Relaxed structures from a DFT study of these cases, among others:
- a parallel bilayer of CdBr2 on InSe in AbbA BcA stacking; sites lettered from the bottom, anions in capitals, strained to a common lattice
- a parallel bilayer of CdBr2 on InSe in AbbA CaB stacking; sites lettered from the bottom, anions in capitals, strained to a common lattice
- a parallel bilayer of CdBr2 on InSe midway between AbbA BcA and AbbA CaB stacking; sites lettered from the bottom, anions in capitals, strained to a common lattice
- a parallel bilayer of CdBr2 on InSe in AbbA AbC stacking; sites lettered from the bottom, anions in capitals, strained to a common lattice
- a parallel bilayer of CdBr2 on InSe sliding from AbbA BcA to AbbA CaB stacking; sites lettered from the bottom, anions in capitals, strained to a common lattice
- a parallel bilayer of CdBr2 on InSe with its upper layer shifted 1/6 of the cell's long diagonal from AbbA AbC stacking; sites lettered from the bottom, anions in capitals, strained to a common lattice
- a parallel bilayer of CdBr2 on InSe with its upper layer shifted 5/12 of the cell's long diagonal from AbbA AbC stacking; sites lettered from the bottom, anions in capitals, strained to a common lattice
- a parallel bilayer of CdBr2 on InSe with its upper layer shifted 7/12 of the cell's long diagonal from AbbA AbC stacking; sites lettered from the bottom, anions in capitals, strained to a common lattice

They can include metastable forms, forms that only their symmetry keeps from distorting, and reference structures, such as a clean host or a free molecule. Many lattices were held, and may come from another functional.

A free-standing sheet (2 Br, 1 Cd, 2 In and 2 Se atoms), relaxed in r2SCAN+rVV10:
7
Lattice="3.4563 -1.9955 0 3.4563 1.9955 0 0 0 26" pbc="T T F"
Se 0 0 6.82
In 2.304 0 8.108
In 2.304 0 10.895
Se 0 0 12.183
Br 0 0 16.059
Cd 2.304 0 17.625
Br 4.608 0 19.19

A free-standing sheet (2 Br, 1 Cd, 2 In and 2 Se atoms), relaxed in r2SCAN+rVV10 with the layers' lateral shift held:
7
Lattice="3.4563 -1.9955 0 3.4563 1.9955 0 0 0 26" pbc="T T F"
Se 0.02 0 6.958
In 2.325 0 8.246
In 2.285 0 11.033
Se 6.89 0 12.321
Br 1.169 0 15.905
Cd 3.452 0 17.471
Br 5.748 0 19.037

A free-standing sheet (2 Br, 1 Cd, 2 In and 2 Se atoms), relaxed in r2SCAN+rVV10:
7
Lattice="3.4563 -1.9955 0 3.4563 1.9955 0 0 0 26" pbc="T T F"
Se 0 0 7.172
In 2.304 0 8.46
In 2.304 0 11.247
Se 0 0 12.534
Br 2.304 0 15.722
Cd 4.608 0 17.285
Br 0 0 18.85

A free-standing sheet (2 Br, 1 Cd, 2 In and 2 Se atoms), relaxed in r2SCAN+rVV10 with the layers' lateral shift held:
7
Lattice="3.4563 -1.9955 0 3.4563 1.9955 0 0 0 26" pbc="T T F"
Se 6.902 0 7.131
In 2.293 0 8.418
In 2.315 0 11.205
Se 0.011 0 12.493
Br 2.871 0 15.75
Cd 5.187 0 17.314
Br 0.583 0 18.879

A free-standing sheet (2 Br, 1 Cd, 2 In and 2 Se atoms), relaxed in r2SCAN+rVV10 with the layers' lateral shift held:
7
Lattice="3.4563 -1.9955 0 3.4563 1.9955 0 0 0 26" pbc="T T F"
Se 6.91 0 7.107
In 2.302 0 8.394
In 2.308 0 11.181
Se 0.002 0 12.469
Br 3.452 0 15.773
Cd 5.762 0 17.337
Br 1.155 0 18.902

A free-standing sheet (2 Br, 1 Cd, 2 In and 2 Se atoms), relaxed in r2SCAN+rVV10 with the layers' lateral shift held:
7
Lattice="3.4563 -1.9955 0 3.4563 1.9955 0 0 0 26" pbc="T T F"
Se 0.008 0 7.133
In 2.312 0 8.421
In 2.298 0 11.208
Se 6.903 0 12.495
Br 4.036 0 15.747
Cd 6.336 0 17.311
Br 1.725 0 18.876

A free-standing sheet (2 Br, 1 Cd, 2 In and 2 Se atoms), relaxed in r2SCAN+rVV10:
7
Lattice="3.4563 -1.9955 0 3.4563 1.9955 0 0 0 26" pbc="T T F"
Se 0 0 7.18
In 2.304 0 8.468
In 2.304 0 11.255
Se 0 0 12.541
Br 4.608 0 15.712
Cd 0 0 17.275
Br 2.304 0 18.84

A free-standing sheet (2 Br, 1 Cd, 2 In and 2 Se atoms), relaxed in r2SCAN+rVV10 with the layers' lateral shift held:
7
Lattice="3.4563 -1.9955 0 3.4563 1.9955 0 0 0 26" pbc="T T F"
Se 6.894 0 6.956
In 2.285 0 8.244
In 2.321 0 11.03
Se 0.021 0 12.319
Br 5.747 0 15.909
Cd 1.156 0 17.474
Br 3.466 0 19.039

A free-standing sheet (2 Br, 1 Cd, 2 In and 2 Se atoms), relaxed in rev-vdW-DF2:
7
Lattice="3.4766 -2.0072 0 3.4766 2.0072 0 0 0 26" pbc="T T F"
Se 0 0 6.81
In 2.318 0 8.121
In 2.318 0 10.922
Se 0 0 12.234
Br 0 0 16.042
Cd 2.318 0 17.618
Br 4.635 0 19.191

A free-standing sheet (2 Br, 1 Cd, 2 In and 2 Se atoms), relaxed in rev-vdW-DF2 with the layers' lateral shift held:
7
Lattice="3.4766 -2.0072 0 3.4766 2.0072 0 0 0 26" pbc="T T F"
Se 0.023 0 6.948
In 2.341 0 8.258
In 2.297 0 11.059
Se 6.928 0 12.371
Br 1.179 0 15.889
Cd 3.471 0 17.465
Br 5.779 0 19.038

A free-standing sheet (2 Br, 1 Cd, 2 In and 2 Se atoms), relaxed in rev-vdW-DF2:
7
Lattice="3.4766 -2.0072 0 3.4766 2.0072 0 0 0 26" pbc="T T F"
Se 0 0 7.164
In 2.318 0 8.474
In 2.318 0 11.275
Se 0 0 12.587
Br 2.318 0 15.704
Cd 4.635 0 17.278
Br 0 0 18.851

A free-standing sheet (2 Br, 1 Cd, 2 In and 2 Se atoms), relaxed in rev-vdW-DF2 with the layers' lateral shift held:
7
Lattice="3.4766 -2.0072 0 3.4766 2.0072 0 0 0 26" pbc="T T F"
Se 6.941 0 7.12
In 2.305 0 8.43
In 2.33 0 11.231
Se 0.013 0 12.543
Br 2.885 0 15.735
Cd 5.218 0 17.31
Br 0.588 0 18.883

A free-standing sheet (2 Br, 1 Cd, 2 In and 2 Se atoms), relaxed in rev-vdW-DF2 with the layers' lateral shift held:
7
Lattice="3.4766 -2.0072 0 3.4766 2.0072 0 0 0 26" pbc="T T F"
Se 6.95 0 7.096
In 2.315 0 8.406
In 2.322 0 11.207
Se 0.002 0 12.518
Br 3.473 0 15.758
Cd 5.796 0 17.333
Br 1.162 0 18.906

A free-standing sheet (2 Br, 1 Cd, 2 In and 2 Se atoms), relaxed in rev-vdW-DF2 with the layers' lateral shift held:
7
Lattice="3.4766 -2.0072 0 3.4766 2.0072 0 0 0 26" pbc="T T F"
Se 0.009 0 7.125
In 2.326 0 8.435
In 2.311 0 11.237
Se 6.942 0 12.547
Br 4.058 0 15.728
Cd 6.373 0 17.303
Br 1.737 0 18.876

A free-standing sheet (2 Br, 1 Cd, 2 In and 2 Se atoms), relaxed in rev-vdW-DF2:
7
Lattice="3.4766 -2.0072 0 3.4766 2.0072 0 0 0 26" pbc="T T F"
Se 0 0 7.174
In 2.318 0 8.484
In 2.318 0 11.285
Se 0 0 12.595
Br 4.635 0 15.691
Cd 0 0 17.265
Br 2.318 0 18.838

A free-standing sheet (2 Br, 1 Cd, 2 In and 2 Se atoms), relaxed in rev-vdW-DF2 with the layers' lateral shift held:
7
Lattice="3.4766 -2.0072 0 3.4766 2.0072 0 0 0 26" pbc="T T F"
Se 6.933 0 6.946
In 2.297 0 8.256
In 2.336 0 11.057
Se 0.023 0 12.368
Br 5.778 0 15.892
Cd 1.163 0 17.468
Br 3.489 0 19.041

A free-standing sheet (2 Br, 1 Cd, 2 In and 2 Se atoms), relaxed in optB86b-vdW:
7
Lattice="3.4657 -2.0009 0 3.4657 2.0009 0 0 0 26" pbc="T T F"
Se 0 0 6.811
In 2.31 0 8.126
In 2.31 0 10.922
Se 0 0 12.239
Br 0 0 16.033
Cd 2.31 0 17.612
Br 4.621 0 19.189

A free-standing sheet (2 Br, 1 Cd, 2 In and 2 Se atoms), relaxed in optB86b-vdW with the layers' lateral shift held:
7
Lattice="3.4657 -2.0009 0 3.4657 2.0009 0 0 0 26" pbc="T T F"
Se 0.025 0 6.948
In 2.337 0 8.263
In 2.287 0 11.059
Se 6.904 0 12.375
Br 1.177 0 15.88
Cd 3.46 0 17.46
Br 5.76 0 19.036

A free-standing sheet (2 Br, 1 Cd, 2 In and 2 Se atoms), relaxed in optB86b-vdW:
7
Lattice="3.4657 -2.0009 0 3.4657 2.0009 0 0 0 26" pbc="T T F"
Se 0 0 7.158
In 2.31 0 8.473
In 2.31 0 11.269
Se 0 0 12.586
Br 2.31 0 15.702
Cd 4.621 0 17.279
Br 0 0 18.856

A free-standing sheet (2 Br, 1 Cd, 2 In and 2 Se atoms), relaxed in optB86b-vdW with the layers' lateral shift held:
7
Lattice="3.4657 -2.0009 0 3.4657 2.0009 0 0 0 26" pbc="T T F"
Se 6.918 0 7.116
In 2.297 0 8.432
In 2.324 0 11.227
Se 0.013 0 12.544
Br 2.876 0 15.73
Cd 5.202 0 17.308
Br 0.586 0 18.885

A free-standing sheet (2 Br, 1 Cd, 2 In and 2 Se atoms), relaxed in optB86b-vdW with the layers' lateral shift held:
7
Lattice="3.4657 -2.0009 0 3.4657 2.0009 0 0 0 26" pbc="T T F"
Se 6.928 0 7.091
In 2.307 0 8.407
In 2.315 0 11.202
Se 0.002 0 12.519
Br 3.462 0 15.754
Cd 5.777 0 17.333
Br 1.158 0 18.91

A free-standing sheet (2 Br, 1 Cd, 2 In and 2 Se atoms), relaxed in optB86b-vdW with the layers' lateral shift held:
7
Lattice="3.4657 -2.0009 0 3.4657 2.0009 0 0 0 26" pbc="T T F"
Se 0.009 0 7.12
In 2.32 0 8.436
In 2.303 0 11.231
Se 6.92 0 12.547
Br 4.048 0 15.725
Cd 6.353 0 17.303
Br 1.729 0 18.88

A free-standing sheet (2 Br, 1 Cd, 2 In and 2 Se atoms), relaxed in optB86b-vdW:
7
Lattice="3.4657 -2.0009 0 3.4657 2.0009 0 0 0 26" pbc="T T F"
Se 0 0 7.168
In 2.31 0 8.484
In 2.31 0 11.279
Se 0 0 12.594
Br 4.621 0 15.689
Cd 0 0 17.267
Br 2.31 0 18.843

A free-standing sheet (2 Br, 1 Cd, 2 In and 2 Se atoms), relaxed in optB86b-vdW with the layers' lateral shift held:
7
Lattice="3.4657 -2.0009 0 3.4657 2.0009 0 0 0 26" pbc="T T F"
Se 6.909 0 6.945
In 2.287 0 8.261
In 2.331 0 11.056
Se 0.026 0 12.373
Br 5.759 0 15.884
Cd 1.16 0 17.463
Br 3.479 0 19.04

A free-standing sheet (2 Br, 1 Cd, 2 In and 2 Se atoms), relaxed in LDA:
7
Lattice="3.4031 -1.9648 0 3.4031 1.9648 0 0 0 26" pbc="T T F"
Se 0 0 6.933
In 2.269 0 8.227
In 2.269 0 10.967
Se 0 0 12.263
Br 0 0 15.981
Cd 2.269 0 17.522
Br 4.538 0 19.057

A free-standing sheet (2 Br, 1 Cd, 2 In and 2 Se atoms), relaxed in LDA with the layers' lateral shift held:
7
Lattice="3.4031 -1.9648 0 3.4031 1.9648 0 0 0 26" pbc="T T F"
Se 0.015 0 7.065
In 2.284 0 8.359
In 2.255 0 11.099
Se 6.79 0 12.396
Br 1.148 0 15.834
Cd 3.399 0 17.374
Br 5.662 0 18.909

A free-standing sheet (2 Br, 1 Cd, 2 In and 2 Se atoms), relaxed in LDA:
7
Lattice="3.4031 -1.9648 0 3.4031 1.9648 0 0 0 26" pbc="T T F"
Se 0 0 7.296
In 2.269 0 8.59
In 2.269 0 11.33
Se 0 0 12.628
Br 2.269 0 15.622
Cd 4.538 0 17.162
Br 0 0 18.697

A free-standing sheet (2 Br, 1 Cd, 2 In and 2 Se atoms), relaxed in LDA with the layers' lateral shift held:
7
Lattice="3.4031 -1.9648 0 3.4031 1.9648 0 0 0 26" pbc="T T F"
Se 6.796 0 7.259
In 2.258 0 8.553
In 2.279 0 11.293
Se 0.011 0 12.589
Br 2.825 0 15.647
Cd 5.108 0 17.186
Br 0.575 0 18.721

A free-standing sheet (2 Br, 1 Cd, 2 In and 2 Se atoms), relaxed in LDA with the layers' lateral shift held:
7
Lattice="3.4031 -1.9648 0 3.4031 1.9648 0 0 0 26" pbc="T T F"
Se 6.803 0 7.225
In 2.266 0 8.519
In 2.273 0 11.259
Se 0.002 0 12.556
Br 3.399 0 15.683
Cd 5.673 0 17.223
Br 1.137 0 18.758

A free-standing sheet (2 Br, 1 Cd, 2 In and 2 Se atoms), relaxed in LDA with the layers' lateral shift held:
7
Lattice="3.4031 -1.9648 0 3.4031 1.9648 0 0 0 26" pbc="T T F"
Se 0.007 0 7.262
In 2.275 0 8.556
In 2.264 0 11.296
Se 6.798 0 12.592
Br 3.972 0 15.642
Cd 6.239 0 17.182
Br 1.7 0 18.717

A free-standing sheet (2 Br, 1 Cd, 2 In and 2 Se atoms), relaxed in LDA:
7
Lattice="3.4031 -1.9648 0 3.4031 1.9648 0 0 0 26" pbc="T T F"
Se 0 0 7.307
In 2.269 0 8.601
In 2.269 0 11.341
Se 0 0 12.637
Br 4.538 0 15.608
Cd 0 0 17.148
Br 2.269 0 18.683

A free-standing sheet (2 Br, 1 Cd, 2 In and 2 Se atoms), relaxed in LDA with the layers' lateral shift held:
7
Lattice="3.4031 -1.9648 0 3.4031 1.9648 0 0 0 26" pbc="T T F"
Se 6.795 0 7.062
In 2.257 0 8.356
In 2.279 0 11.095
Se 0.013 0 12.392
Br 5.662 0 15.839
Cd 1.137 0 17.379
Br 3.41 0 18.914

A free-standing sheet (2 Br, 1 Cd, 2 In and 2 Se atoms), relaxed in r2SCAN+rVV10 with the layers' lateral shift held:
7
Lattice="3.4563 -1.9955 0 3.4563 1.9955 0 0 0 26" pbc="T T F"
Se 3.454 1.973 7.051
In 2.302 -0.023 8.339
In 2.307 0.021 11.126
Se 3.458 -1.97 12.413
Br 3.452 0.485 15.836
Cd 5.762 0.502 17.401
Br 1.155 0.509 18.966
